Relaxed point defects in KSmP2S6 (P21)

Each is one defect in a periodic cell, named by the atoms that it adds and removes. Nearby atoms may have rearranged, and its site needn't be the most stable one. Unless it was free, the lattice is the bulk crystal's, which may come from another functional.

K in place of one S atom (K7P12S35Sm6, charge +3), loosely relaxed in r2SCAN:
60
Lattice="6.5476 7.4413 -0.0121 6.07 0 10.0192 7.0251 -7.4413 -10.0434" pbc="T T T"
S 7.514 -5.358 -7.422
S 12.733 -1.639 -7.329
P 11.456 -0.118 -7.097
K 9.039 -2.872 -6.419
S 11.094 0.423 -5.241
K 12.379 -3.917 -5.052
K 14.649 -0.253 -5.083
K 5.17 -3.754 -5.038
K 7.928 0.593 -4.97
S 13.855 2.165 -2.921
P 8.548 3.665 -2.86
S 6.094 -1.466 -2.601
S 12.586 -1.579 -2.494
S 7.163 2.259 -2.493
P 8.562 -3.889 -2.412
S 10.356 -4.378 -1.763
S 10.238 3.144 -1.801
P 14.309 -2.206 -1.687
P 7.753 -1.935 -1.672
S 15.758 -0.754 -1.675
S 2.745 -0.697 -1.688
S 9.302 -0.67 -1.739
P 7.779 5.366 -1.67
S 12.261 0.779 -0.18
S 12.188 -6.726 -0.084
S 5.697 0.668 -0.099
Sm 15.015 1.517 0.048
Sm 1.907 1.58 -0.013
Sm 8.404 1.739 0.01
Sm 4.713 5.339 -0.007
S 7.478 -2.929 0.098
Sm 4.584 -2.074 0.057
Sm 11.302 -1.995 0.091
S 13.975 -3.05 0.161
S 7.496 4.551 0.186
S 3.886 2.946 1.631
P 11.856 -5.89 1.741
S 10.404 -4.442 1.672
S 15.927 -0.585 1.689
S 9.437 -0.537 1.728
P 5.368 1.517 1.726
P 11.904 1.638 1.658
S 10.413 3.026 1.661
S 2.841 -0.62 1.801
S 13.635 2.325 2.392
S 7.06 2.198 2.534
S 5.822 -1.591 2.674
S 12.356 -1.517 2.732
P 4.479 -0.119 2.937
P 11.028 0 2.913
S 10.722 0.659 4.729
S 4.177 0.513 4.781
K 7.612 -0.048 5.031
K 11.526 3.849 5.068
S 8.442 4.17 5.316
S 14.788 4.2 5.269
P 8.163 3.565 7.165
S 6.812 2.096 7.413
S 12.131 6.009 7.559
S 9.787 3.077 8.309

K in place of one S atom (K7P12S35Sm6, charge -1), loosely relaxed in r2SCAN:
60
Lattice="6.5476 7.4413 -0.0121 6.07 0 10.0192 7.0251 -7.4413 -10.0434" pbc="T T T"
Sm 11.683 -2.089 -9.793
S 10.54 -3.866 -8.083
S 7.483 -5.174 -7.211
S 12.779 -1.467 -7.154
P 11.418 -0.007 -7.008
K 8.866 -2.471 -6.071
K 12.278 -3.963 -5.127
S 10.906 0.433 -5.15
K 14.752 -0.161 -4.962
K 5.239 -3.955 -4.896
K 7.736 0.505 -4.882
P 8.932 -3.856 -3.07
P 8.538 3.716 -2.874
S 6.216 -1.736 -2.833
S 14.06 2.123 -2.842
S 12.622 -1.527 -2.576
S 7.112 2.332 -2.537
P 7.907 -2.262 -1.906
S 10.221 3.063 -1.882
S 9.276 -0.734 -1.804
S 10.409 -4.359 -1.67
P 14.274 -2.177 -1.653
S 2.851 -0.703 -1.653
S 15.783 -0.786 -1.584
P 7.834 5.438 -1.649
S 6.055 0.139 -0.232
S 12.22 0.702 -0.169
Sm 4.693 -2.238 -0.057
Sm 8.364 1.66 -0.052
Sm 15.022 1.68 -0.108
S 7.521 -3.054 -0.043
Sm 11.151 -2.067 -0.013
S 12.377 -6.677 0.117
S 13.807 -2.963 0.161
S 7.489 4.531 0.151
Sm 2.214 1.821 0.375
P 5.151 1.315 1.264
P 11.862 1.579 1.641
S 10.366 2.965 1.615
S 10.402 -4.395 1.741
S 9.342 -0.56 1.733
S 15.926 -0.42 1.74
S 2.851 -0.784 1.767
P 11.89 -5.797 1.867
S 6.767 2.221 2.193
S 13.569 2.256 2.421
S 5.861 -1.771 2.617
S 12.22 -1.555 2.781
P 4.566 -0.238 2.763
P 10.937 -0.015 2.894
S 4.296 0.432 4.623
S 10.619 0.723 4.692
K 7.531 0.025 4.974
K 11.494 3.933 5.112
S 14.815 4.254 5.253
S 8.405 4.145 5.393
P 8.174 3.566 7.278
S 6.927 2.052 7.563
S 12.196 6.111 7.602
S 9.865 3.19 8.396

K in place of one S atom (K7P12S35Sm6, charge +2, atomic moments summing to 0.6 μB), loosely relaxed in r2SCAN:
60
Lattice="6.5476 7.4413 -0.0121 6.07 0 10.0192 7.0251 -7.4413 -10.0434" pbc="T T T"
S 7.523 -5.346 -7.419
S 12.704 -1.635 -7.324
P 11.427 -0.104 -7.125
K 9.058 -2.829 -6.423
S 11.039 0.416 -5.266
K 12.348 -3.889 -4.993
K 14.571 -0.194 -5.012
K 5.219 -3.808 -4.938
K 7.884 0.49 -4.915
P 8.56 3.655 -2.857
P 8.726 -3.812 -2.806
S 13.9 2.179 -2.843
S 6.097 -1.511 -2.571
S 12.602 -1.56 -2.499
S 7.172 2.25 -2.5
S 10.239 3.128 -1.788
S 10.356 -4.329 -1.706
P 14.319 -2.19 -1.687
P 7.788 -2.073 -1.701
S 2.751 -0.716 -1.668
S 9.273 -0.686 -1.691
S 15.768 -0.745 -1.678
P 7.783 5.352 -1.662
S 12.23 0.746 -0.161
S 12.231 -6.723 -0.081
S 5.696 0.679 -0.09
Sm 14.974 1.661 -0.063
Sm 17.804 -2.072 -0.036
Sm 1.914 1.595 -0.014
Sm 8.422 1.697 0.011
S 7.463 -2.958 0.11
Sm 4.661 -2.077 0.053
Sm 11.255 -2.025 0.065
S 13.971 -3.044 0.153
S 7.478 4.527 0.184
S 15.922 -0.54 1.633
S 3.886 2.963 1.625
P 11.864 -5.88 1.737
S 10.417 -4.438 1.674
P 5.361 1.527 1.734
P 11.896 1.607 1.673
S 10.418 3.016 1.663
S 2.842 -0.618 1.778
S 9.411 -0.559 1.759
S 13.623 2.275 2.424
S 7.051 2.204 2.548
S 5.8 -1.57 2.716
S 12.327 -1.548 2.753
P 4.451 -0.102 2.943
P 11.012 -0.023 2.927
S 10.707 0.645 4.745
S 4.118 0.56 4.771
K 7.603 -0.055 5.034
K 11.533 3.81 5.057
S 8.45 4.215 5.314
S 14.816 4.198 5.276
P 8.179 3.589 7.16
S 6.853 2.098 7.396
S 12.146 6.006 7.547
S 9.806 3.101 8.303

Sm in place of one K atom (K5P12S36Sm7, charge +2), loosely relaxed in r2SCAN:
60
Lattice="6.5476 7.4413 -0.0121 6.07 0 10.0192 7.0251 -7.4413 -10.0434" pbc="T T T"
S 7.627 -5.259 -7.456
S 13.044 -1.496 -7.146
P 11.636 -0.051 -7.084
S 11.478 0.646 -5.214
K 12.016 -3.85 -5.051
K 5.501 -3.564 -5.044
K 8.112 0.078 -4.99
Sm 14.348 -0.118 -4.891
S 8.978 -3.065 -4.783
P 8.698 -3.779 -2.983
S 13.956 2.076 -2.854
P 8.604 3.576 -2.91
S 12.747 -1.364 -2.723
S 7.236 2.133 -2.63
S 6.021 -1.532 -2.5
S 10.293 -4.28 -1.775
P 7.767 5.291 -1.751
P 7.732 -2.188 -1.72
P 14.374 -2.067 -1.746
S 9.201 -0.757 -1.672
S 2.707 -0.745 -1.734
S 15.854 -0.658 -1.69
S 10.216 3.072 -1.739
S 12.248 0.713 -0.182
S 12.326 -6.721 -0.115
S 5.542 0.73 -0.081
Sm 1.977 1.685 -0.123
S 13.949 -2.909 0.045
Sm 4.621 -2.104 0.019
Sm 11.155 -2.036 0.04
Sm 8.359 1.632 -0.016
Sm 15.001 1.673 -0.022
S 7.396 -3.064 0.102
S 7.427 4.459 0.103
S 2.7 -0.595 1.594
S 10.397 2.959 1.632
S 3.844 3.107 1.645
P 11.991 -5.854 1.709
S 10.49 -4.468 1.67
S 9.375 -0.604 1.74
P 5.23 1.597 1.744
P 11.887 1.556 1.655
S 16.078 -0.65 1.868
S 13.601 2.201 2.462
S 12.377 -1.555 2.613
S 6.954 2.149 2.582
S 5.56 -1.515 2.826
P 4.187 -0.062 2.874
P 11.024 -0.098 2.875
S 10.753 0.506 4.724
S 3.581 0.613 4.674
K 7.648 -0.146 4.973
K 11.569 3.626 5.006
S 14.956 4.146 5.248
S 8.435 4.58 5.25
P 8.198 3.754 7.074
S 6.917 2.228 7.21
S 12.128 5.967 7.475
S 9.846 3.221 8.164
Sm 10.828 5.389 9.992

Sm in place of one K atom (K5P12S36Sm7, charge +1, atomic moments summing to 0.6 μB), loosely relaxed in r2SCAN:
60
Lattice="6.5476 7.4413 -0.0121 6.07 0 10.0192 7.0251 -7.4413 -10.0434" pbc="T T T"
S 7.609 -5.292 -7.45
S 12.939 -1.488 -7.106
P 11.489 -0.047 -6.96
K 12.018 -3.873 -5.075
K 5.56 -3.506 -5.039
K 8.265 0.128 -5.016
S 11.668 0.813 -5.049
Sm 14.266 -0.129 -4.921
S 9.006 -3.02 -4.747
P 8.724 -3.752 -2.948
P 8.62 3.58 -2.894
S 13.978 2.127 -2.837
S 12.686 -1.423 -2.72
S 7.261 2.124 -2.63
S 6.044 -1.514 -2.48
S 10.325 -4.265 -1.759
P 14.34 -2.113 -1.794
S 15.803 -0.69 -1.847
P 7.751 -2.172 -1.686
S 2.709 -0.751 -1.717
S 10.228 3.083 -1.715
P 7.766 5.288 -1.74
S 9.216 -0.735 -1.636
S 12.248 0.722 -0.179
S 12.311 -6.731 -0.071
Sm 17.787 -2.002 -0.086
S 5.573 0.717 -0.077
Sm 1.922 1.681 -0.104
S 13.938 -2.952 0.009
Sm 4.644 -2.098 0.027
Sm 11.182 -2.042 0.044
Sm 8.37 1.645 0.005
Sm 15.053 1.612 -0.033
S 7.407 -3.053 0.127
S 7.398 4.461 0.107
S 16.011 -0.611 1.503
S 2.708 -0.605 1.58
S 10.409 2.964 1.649
S 3.835 3.096 1.619
S 10.482 -4.459 1.677
P 5.221 1.594 1.737
P 11.904 1.559 1.66
P 11.937 -5.902 1.778
S 9.394 -0.601 1.764
S 13.611 2.209 2.466
S 12.414 -1.544 2.607
S 6.943 2.152 2.584
S 5.561 -1.51 2.835
P 4.177 -0.06 2.874
P 11.054 -0.099 2.882
S 10.788 0.496 4.737
S 3.56 0.608 4.664
K 7.669 -0.153 4.966
K 11.562 3.63 5.023
S 8.389 4.501 5.213
S 14.986 4.14 5.262
P 8.164 3.698 7.042
S 6.884 2.17 7.202
S 12.146 5.967 7.45
S 9.813 3.191 8.144

Sm in place of one P atom (K6P11S36Sm7, charge +2), relaxed in r2SCAN:
60
Lattice="6.5476 7.4413 -0.0121 6.07 0 10.0192 7.0251 -7.4413 -10.0434" pbc="T T T"
Sm 11.61 -2.135 -9.982
S 7.545 -5.217 -7.537
S 12.785 -1.595 -7.431
P 11.459 -0.112 -7.127
S 11.187 0.416 -5.252
K 14.487 -0.119 -5.247
K 11.731 -3.351 -5.098
K 7.99 0.169 -5.086
K 5.345 -3.72 -4.96
S 8.268 -3.506 -3.539
P 8.559 3.686 -2.998
S 8.202 -5.468 -2.903
S 7.225 2.216 -2.726
Sm 11.139 -6.305 -2.619
S 12.601 -1.453 -2.571
S 5.958 -1.32 -2.595
P 7.671 -2.144 -1.96
S 10.202 3.185 -1.863
P 14.25 -2.168 -1.772
S 9.183 -0.774 -1.795
P 7.725 5.344 -1.752
S 2.624 -0.665 -1.731
S 15.771 -0.719 -1.625
S 10.61 -4.17 -1.325
S 7.292 -3.088 -0.188
S 5.587 0.78 -0.179
S 12.28 0.819 -0.231
Sm 4.612 -2.03 -0.074
Sm 8.4 1.665 -0.134
S 12.253 -6.835 -0.042
Sm 1.89 1.659 -0.047
Sm 15.041 1.811 0.036
S 14.042 -2.978 0.072
Sm 11.251 -1.976 0.055
S 7.38 4.491 0.064
S 10.367 3.046 1.533
P 5.31 1.638 1.647
P 11.877 1.657 1.588
S 2.788 -0.576 1.733
S 15.902 -0.554 1.73
S 9.377 -0.519 1.69
S 3.787 3.013 1.654
P 11.85 -5.827 1.779
S 10.407 -4.423 1.865
S 7.011 2.279 2.44
S 13.544 2.37 2.44
S 5.761 -1.502 2.684
S 12.348 -1.485 2.678
P 4.429 -0.033 2.811
P 11.014 0.009 2.837
S 4.004 0.784 4.62
S 10.727 0.673 4.665
K 7.69 0.032 4.823
K 11.55 3.727 4.899
S 8.378 4.279 5.186
S 14.872 4.331 5.184
P 8.139 3.67 7.023
S 6.828 2.107 7.249
S 12.023 5.922 7.443
S 9.738 3.098 8.158

Sm in place of one P atom (K6P11S36Sm7, charge +4), loosely relaxed in r2SCAN:
60
Lattice="6.5476 7.4413 -0.0121 6.07 0 10.0192 7.0251 -7.4413 -10.0434" pbc="T T T"
S 12.92 -1.221 -7.905
S 7.428 -5.067 -7.407
P 11.422 -0.026 -7.248
K 12.041 -3.282 -5.528
K 14.423 -0.13 -5.286
S 11.217 0.189 -5.308
K 8.02 0.142 -5.041
K 5.426 -3.793 -4.794
S 9.019 -3.409 -3.047
P 8.552 3.658 -3.002
Sm 11.036 -6.565 -2.938
S 8.263 -5.319 -2.868
S 7.225 2.191 -2.717
S 12.474 -1.603 -2.561
S 6.129 -1.512 -2.613
P 14.173 -2.279 -1.828
P 7.849 -2.097 -1.802
S 10.19 3.191 -1.833
S 15.66 -0.786 -1.742
S 2.599 -0.699 -1.713
S 9.282 -0.653 -1.701
P 7.71 5.308 -1.738
S 10.884 -4.585 -1.081
S 5.613 0.734 -0.233
S 12.222 0.837 -0.205
S 11.966 -6.115 -0.104
Sm 17.52 -2.24 -0.068
Sm 4.666 -2.074 -0.077
Sm 1.865 1.632 -0.062
Sm 8.4 1.697 -0.103
S 7.465 -2.994 -0.011
S 7.29 4.437 0.048
S 14.04 -3.012 0.061
Sm 11.256 -1.915 0.141
Sm 14.918 1.737 0.101
P 5.312 1.594 1.579
P 11.842 1.678 1.642
S 3.773 2.979 1.583
S 10.352 3.077 1.583
S 2.771 -0.605 1.666
S 15.859 -0.551 1.668
S 9.383 -0.5 1.757
P 11.674 -5.523 1.989
S 10.196 -4.197 2.026
S 6.969 2.258 2.434
S 13.527 2.368 2.473
S 5.719 -1.507 2.738
S 12.389 -1.453 2.662
P 4.395 -0.045 2.74
P 11.026 0.014 2.895
S 3.861 0.95 4.453
S 10.789 0.623 4.741
K 7.766 -0.012 4.776
K 11.525 3.684 4.925
S 8.319 4.2 5.146
S 14.907 4.294 5.19
P 8.052 3.551 6.967
S 6.756 1.977 7.209
S 11.957 5.887 7.485
S 9.663 2.988 8.097

Sm in place of one P atom (K6P11S36Sm7, charge -2), loosely relaxed in r2SCAN:
60
Lattice="6.5476 7.4413 -0.0121 6.07 0 10.0192 7.0251 -7.4413 -10.0434" pbc="T T T"
S 7.445 -5.108 -7.563
S 12.784 -1.413 -7.352
P 11.422 0.052 -7.164
S 9.432 -3.995 -5.353
S 11.11 0.705 -5.333
K 12.44 -3.689 -5.125
K 14.649 0.216 -5.049
K 5.31 -3.561 -4.866
K 8.033 -0.221 -4.905
P 8.916 -3.76 -3.476
P 8.537 3.683 -2.851
S 7.368 -5.025 -2.797
S 7.243 2.165 -2.666
S 12.7 -1.425 -2.618
S 5.499 -1.292 -2.48
S 10.26 -4.167 -1.798
P 14.392 -2.048 -1.767
Sm 7.728 -2.183 -1.739
S 15.831 -0.616 -1.713
S 10.181 3.213 -1.722
S 9.585 -0.328 -1.646
P 7.62 5.31 -1.625
S 2.471 -0.669 -1.543
S 12.211 -6.667 -0.167
Sm 11.26 -1.931 -0.101
S 5.664 0.7 -0.062
Sm 8.487 1.601 -0.05
Sm 14.942 1.896 -0.095
Sm 17.707 -2.009 0.045
S 12.368 0.743 -0.042
Sm 1.86 1.728 0.022
S 14.041 -2.889 0.067
Sm 4.549 -2.046 0.079
S 7.314 4.412 0.183
S 7.036 -3.274 0.475
P 11.826 -5.76 1.622
S 10.38 -4.323 1.563
S 9.363 -0.677 1.721
S 15.895 -0.479 1.696
S 10.43 2.907 1.71
S 3.915 3.028 1.683
P 11.933 1.499 1.812
P 5.364 1.57 1.763
S 2.769 -0.466 1.888
S 7.088 2.168 2.577
S 5.715 -1.565 2.709
S 12.304 -1.649 2.69
S 13.558 1.99 2.832
P 10.961 -0.17 2.9
P 4.449 -0.05 3.005
S 10.632 0.44 4.739
S 4.28 0.543 4.869
K 11.631 3.588 4.944
K 7.524 -0.043 5.085
S 14.854 4.346 5.327
S 8.608 4.386 5.31
P 8.254 3.713 7.13
S 6.888 2.254 7.326
S 11.984 5.895 7.534
S 9.818 3.15 8.332

Sm in place of one P atom (K6P11S36Sm7, charge -4), loosely relaxed in r2SCAN:
60
Lattice="6.5476 7.4413 -0.0121 6.07 0 10.0192 7.0251 -7.4413 -10.0434" pbc="T T T"
Sm 11.653 -2.112 -9.932
S 10.65 -4.184 -8.16
S 7.405 -5.139 -7.499
S 12.782 -1.435 -7.356
P 11.379 -0.002 -7.166
S 9.235 -3.543 -5.27
S 11.013 0.559 -5.32
K 12.29 -3.707 -5.165
K 14.734 0.009 -5.213
K 5.374 -3.855 -4.958
K 7.903 -0.404 -4.795
P 8.656 -3.669 -3.379
S 14.094 2.07 -2.953
P 8.574 3.702 -2.881
S 5.638 -1.796 -2.74
S 7.247 2.213 -2.662
S 12.769 -1.412 -2.642
S 10.202 -3.979 -1.785
P 14.417 -2.1 -1.774
S 10.202 3.19 -1.771
S 15.926 -0.745 -1.721
S 9.819 -0.21 -1.73
P 7.702 5.367 -1.676
S 2.563 -0.618 -1.648
Sm 7.849 -1.945 -1.435
Sm 15.058 1.824 -0.231
S 12.192 -6.674 -0.136
Sm 11.277 -1.874 -0.108
S 6.446 -0.049 -0.127
Sm 4.645 -2.102 -0.046
Sm 8.504 1.608 -0.039
S 13.995 -2.896 0.057
S 12.501 0.681 0.081
Sm 1.875 1.758 0.092
S 7.394 4.486 0.144
S 7.019 -3.538 0.436
P 5.163 1.81 1.422
S 10.351 -4.357 1.574
P 11.792 -5.785 1.659
S 9.344 -0.655 1.735
S 15.883 -0.517 1.657
S 2.771 -0.435 1.723
S 10.498 2.877 1.735
P 11.988 1.469 1.91
S 6.906 2.342 2.415
S 12.261 -1.704 2.747
S 5.618 -1.501 2.728
P 4.454 0.133 2.806
P 10.944 -0.197 2.934
S 13.536 1.937 3.043
S 4.192 0.74 4.687
S 10.559 0.428 4.76
K 7.437 0.028 4.915
K 11.648 3.614 4.967
S 8.591 4.261 5.311
S 14.898 4.378 5.299
P 8.241 3.629 7.149
S 6.845 2.211 7.344
S 12.026 5.918 7.525
S 9.828 3.064 8.342

Sm in place of one P atom (K6P11S36Sm7, charge +3, atomic moments summing to 0.6 μB), loosely relaxed in r2SCAN:
60
Lattice="6.5476 7.4413 -0.0121 6.07 0 10.0192 7.0251 -7.4413 -10.0434" pbc="T T T"
S 7.514 -5.22 -7.567
S 12.796 -1.553 -7.496
P 11.438 -0.107 -7.159
K 14.46 -0.113 -5.266
S 11.181 0.425 -5.285
K 11.986 -3.448 -5.229
K 7.994 0.178 -5.057
K 5.42 -3.777 -4.972
S 8.709 -3.484 -3.241
P 8.57 3.682 -3.003
S 8.063 -5.387 -2.913
Sm 11.094 -6.391 -2.699
S 7.219 2.233 -2.709
S 6.035 -1.468 -2.627
S 12.562 -1.454 -2.58
P 14.213 -2.189 -1.791
P 7.739 -2.101 -1.827
S 2.648 -0.657 -1.761
S 9.216 -0.707 -1.75
S 10.202 3.185 -1.845
P 7.744 5.36 -1.775
S 15.743 -0.747 -1.628
S 10.531 -4.162 -1.34
S 5.6 0.757 -0.197
S 12.229 0.848 -0.208
S 12.202 -6.799 -0.093
S 7.361 -3.025 -0.056
Sm 4.612 -2.05 -0.062
Sm 1.871 1.643 -0.074
Sm 8.387 1.714 -0.108
Sm 17.676 -2.147 0.008
S 13.986 -3.002 0.051
Sm 11.256 -1.912 0.089
Sm 14.956 1.75 0.074
S 7.386 4.53 0.051
P 5.295 1.625 1.621
P 11.85 1.677 1.633
S 3.773 3 1.615
S 10.353 3.074 1.582
P 11.822 -5.822 1.742
S 2.778 -0.589 1.713
S 15.88 -0.576 1.71
S 9.37 -0.497 1.722
S 10.38 -4.406 1.788
S 6.977 2.287 2.439
S 13.535 2.364 2.469
S 5.745 -1.501 2.702
S 12.346 -1.465 2.683
P 4.411 -0.04 2.792
P 11.001 0.021 2.878
S 3.958 0.809 4.595
S 10.733 0.665 4.711
K 7.699 0.014 4.817
K 11.544 3.727 4.916
S 8.362 4.279 5.173
S 14.916 4.304 5.178
P 8.108 3.651 7.002
S 6.782 2.093 7.226
S 12.025 5.928 7.415
S 9.705 3.08 8.135

Sm in place of one P atom (K6P11S36Sm7, charge +1, atomic moments summing to 0.6 μB), loosely relaxed in r2SCAN:
60
Lattice="6.5476 7.4413 -0.0121 6.07 0 10.0192 7.0251 -7.4413 -10.0434" pbc="T T T"
S 7.586 -5.218 -7.456
S 12.784 -1.594 -7.406
P 11.483 -0.092 -7.091
K 14.497 -0.179 -5.159
S 11.221 0.449 -5.214
K 11.696 -3.368 -5.087
K 8.017 0.195 -5.108
K 5.365 -3.715 -4.975
S 8.27 -3.44 -3.571
P 8.554 3.678 -2.999
S 8.18 -5.407 -2.943
S 7.214 2.213 -2.739
Sm 11.111 -6.306 -2.59
S 12.532 -1.483 -2.592
S 5.931 -1.308 -2.602
P 7.658 -2.116 -1.978
S 10.2 3.165 -1.875
P 14.201 -2.244 -1.832
S 9.161 -0.74 -1.799
S 2.642 -0.702 -1.713
P 7.724 5.33 -1.746
S 15.867 -0.484 -1.49
S 10.597 -4.135 -1.336
S 7.29 -3.085 -0.219
S 5.582 0.768 -0.192
S 12.287 0.842 -0.243
Sm 4.616 -2.046 -0.076
Sm 8.392 1.659 -0.141
S 12.345 -6.797 0.006
S 14.008 -3.04 0.044
Sm 17.639 -2.051 0.03
Sm 11.286 -1.968 0.028
Sm 1.919 1.666 -0.038
Sm 15.088 1.81 0.006
S 7.36 4.471 0.06
S 10.355 3.044 1.528
P 5.312 1.632 1.634
P 11.883 1.67 1.577
S 3.816 3.029 1.645
S 2.791 -0.587 1.723
S 9.393 -0.527 1.675
P 11.905 -5.82 1.817
S 15.907 -0.526 1.8
S 10.456 -4.417 1.865
S 7.023 2.25 2.424
S 13.533 2.393 2.442
S 5.756 -1.515 2.672
S 12.372 -1.467 2.669
P 4.427 -0.038 2.802
P 11.026 0.015 2.821
S 4.019 0.763 4.61
S 10.724 0.672 4.65
K 7.685 0.013 4.789
K 11.483 3.747 4.922
S 8.27 4.172 5.159
S 14.875 4.322 5.182
P 8.037 3.581 7.015
S 6.86 1.915 7.244
S 12.033 5.92 7.448
S 9.698 3.134 8.141

Sm in place of one P atom (K6P11S36Sm7, charge -1, atomic moments summing to 0.6 μB), loosely relaxed in r2SCAN:
60
Lattice="6.5476 7.4413 -0.0121 6.07 0 10.0192 7.0251 -7.4413 -10.0434" pbc="T T T"
S 7.465 -5.112 -7.506
S 12.784 -1.43 -7.344
P 11.428 0.035 -7.121
S 11.124 0.661 -5.281
S 9.444 -3.864 -5.233
K 12.503 -3.707 -5.137
K 14.639 0.073 -5.113
K 5.275 -3.608 -4.999
K 7.976 0.029 -4.926
P 9.054 -4.215 -3.352
P 8.537 3.699 -2.86
S 13.901 2.26 -2.828
S 7.221 2.199 -2.656
S 12.654 -1.447 -2.583
S 5.538 -1.317 -2.562
Sm 7.738 -2.316 -1.934
S 10.344 -4.421 -1.782
P 14.356 -2.052 -1.728
S 15.784 -0.6 -1.665
S 9.527 -0.429 -1.67
S 10.183 3.207 -1.743
S 2.497 -0.66 -1.56
P 7.63 5.332 -1.629
S 12.231 -6.672 -0.115
S 5.635 0.74 -0.087
S 12.297 0.794 -0.07
Sm 8.46 1.597 -0.077
Sm 4.608 -2.018 0.017
Sm 11.252 -1.898 -0.039
Sm 1.881 1.727 0.038
S 14.003 -2.898 0.1
Sm 17.717 -2.009 0.051
Sm 14.898 1.814 0.051
S 7.324 4.429 0.175
S 7.149 -3.188 0.351
S 10.398 -4.335 1.599
P 11.85 -5.773 1.677
S 9.366 -0.631 1.734
P 5.352 1.587 1.748
S 3.897 3.043 1.717
S 10.401 2.978 1.676
S 15.89 -0.495 1.75
P 11.884 1.576 1.783
S 2.784 -0.493 1.854
S 7.088 2.167 2.549
S 5.738 -1.543 2.677
S 12.317 -1.546 2.704
S 13.554 2.09 2.734
P 10.948 -0.084 2.914
P 4.45 -0.046 2.974
S 10.623 0.564 4.736
S 4.243 0.57 4.834
K 11.625 3.685 4.95
K 7.519 -0.029 5.082
S 14.849 4.348 5.313
S 8.596 4.396 5.343
P 8.243 3.723 7.164
S 6.888 2.254 7.351
S 11.988 5.931 7.546
S 9.812 3.173 8.359

Sm in place of one P atom (K6P11S36Sm7, charge -3, atomic moments summing to 0.6 μB), loosely relaxed in r2SCAN:
60
Lattice="6.5476 7.4413 -0.0121 6.07 0 10.0192 7.0251 -7.4413 -10.0434" pbc="T T T"
Sm 11.642 -2.093 -9.954
S 7.433 -5.13 -7.541
S 12.809 -1.434 -7.376
P 11.414 0.004 -7.172
S 11.074 0.597 -5.328
K 12.314 -3.702 -5.203
S 9.241 -3.644 -5.236
K 14.701 0.1 -5.156
K 5.397 -3.758 -4.892
K 7.976 -0.391 -4.844
P 8.66 -3.695 -3.343
S 13.991 2.144 -2.854
P 8.574 3.689 -2.896
S 7.264 2.189 -2.679
S 5.604 -1.604 -2.641
S 12.738 -1.425 -2.644
P 14.412 -2.079 -1.788
S 10.22 3.201 -1.783
S 10.145 -4.01 -1.731
S 15.888 -0.693 -1.718
S 9.746 -0.227 -1.733
P 7.679 5.334 -1.676
S 2.527 -0.64 -1.628
Sm 7.81 -1.969 -1.456
S 12.187 -6.666 -0.162
Sm 11.299 -1.903 -0.118
S 6.078 0.28 -0.132
Sm 8.554 1.623 -0.071
Sm 14.981 1.842 -0.113
S 14.022 -2.891 0.049
Sm 4.568 -2.111 0.007
S 12.411 0.72 0.009
Sm 1.85 1.761 0.038
S 7.391 4.448 0.146
S 6.98 -3.436 0.494
P 11.81 -5.782 1.639
S 10.369 -4.348 1.589
P 5.456 1.603 1.554
S 9.345 -0.688 1.674
S 15.897 -0.525 1.68
S 2.823 -0.414 1.734
S 10.465 2.883 1.737
S 3.792 3.118 1.686
P 11.952 1.463 1.861
S 7.117 2.213 2.535
S 12.262 -1.694 2.711
S 5.655 -1.583 2.733
P 10.929 -0.206 2.898
P 4.497 0.038 2.866
S 13.551 1.907 2.937
S 10.545 0.414 4.722
S 4.232 0.698 4.711
K 7.444 -0.037 5.027
K 11.633 3.566 4.961
S 8.581 4.323 5.281
S 14.903 4.349 5.283
P 8.234 3.662 7.108
S 6.834 2.242 7.312
S 12.012 5.887 7.518
S 9.811 3.088 8.292

Sm in place of one S atom (K6P12S35Sm7, charge +1), loosely relaxed in r2SCAN:
60
Lattice="6.5476 7.4413 -0.0121 6.07 0 10.0192 7.0251 -7.4413 -10.0434" pbc="T T T"
P 12.2 1.539 -7.809
S 12.748 -1.684 -7.352
Sm 8.558 -2.333 -7.228
P 11.221 -0.399 -7.243
S 8.336 -4.857 -7.149
S 10.214 -0.702 -5.505
K 14.761 -0.044 -5.197
K 5.223 -4.089 -4.896
K 11.989 -3.777 -4.905
K 7.555 0.551 -4.646
P 8.745 -3.761 -3.153
S 13.91 2.182 -2.891
P 8.625 3.76 -2.867
S 6.064 -1.592 -2.625
S 12.507 -1.504 -2.532
S 7.134 2.486 -2.407
P 7.813 -2.194 -1.858
S 10.308 3.139 -1.865
S 10.282 -4.329 -1.806
P 14.24 -2.113 -1.766
S 15.752 -0.752 -1.843
S 9.232 -0.71 -1.758
S 2.912 -0.55 -1.668
P 7.988 5.509 -1.665
Sm 14.936 1.663 -0.264
S 12.159 0.575 -0.164
S 5.902 0.617 -0.118
Sm 4.977 5.388 -0.15
S 7.518 -3.005 0.014
Sm 10.99 -2.204 0.019
Sm 4.754 -2.06 0.015
Sm 8.556 1.707 -0.049
S 13.79 -2.995 0.093
Sm 1.929 1.757 0.196
S 7.729 4.666 0.182
S 12.349 -6.635 0.347
S 16.009 -0.738 1.163
S 4.19 3.033 1.487
P 11.931 1.49 1.64
S 10.552 2.996 1.631
S 10.181 -4.582 1.734
S 9.302 -0.57 1.744
P 5.577 1.557 1.669
S 2.979 -0.543 1.775
S 13.699 1.989 2.4
S 7.256 2.233 2.497
S 5.911 -1.577 2.66
S 11.974 -1.738 2.938
P 4.621 -0.058 2.901
P 10.868 0.008 2.912
S 10.559 0.795 4.678
S 4.336 0.537 4.758
K 7.567 0.041 5.073
K 11.423 4.01 5.097
S 14.849 4.219 5.243
S 8.265 4.176 5.309
P 8.061 3.585 7.179
S 6.77 2.1 7.518
S 12.336 6.172 7.543
S 9.731 3.189 8.304
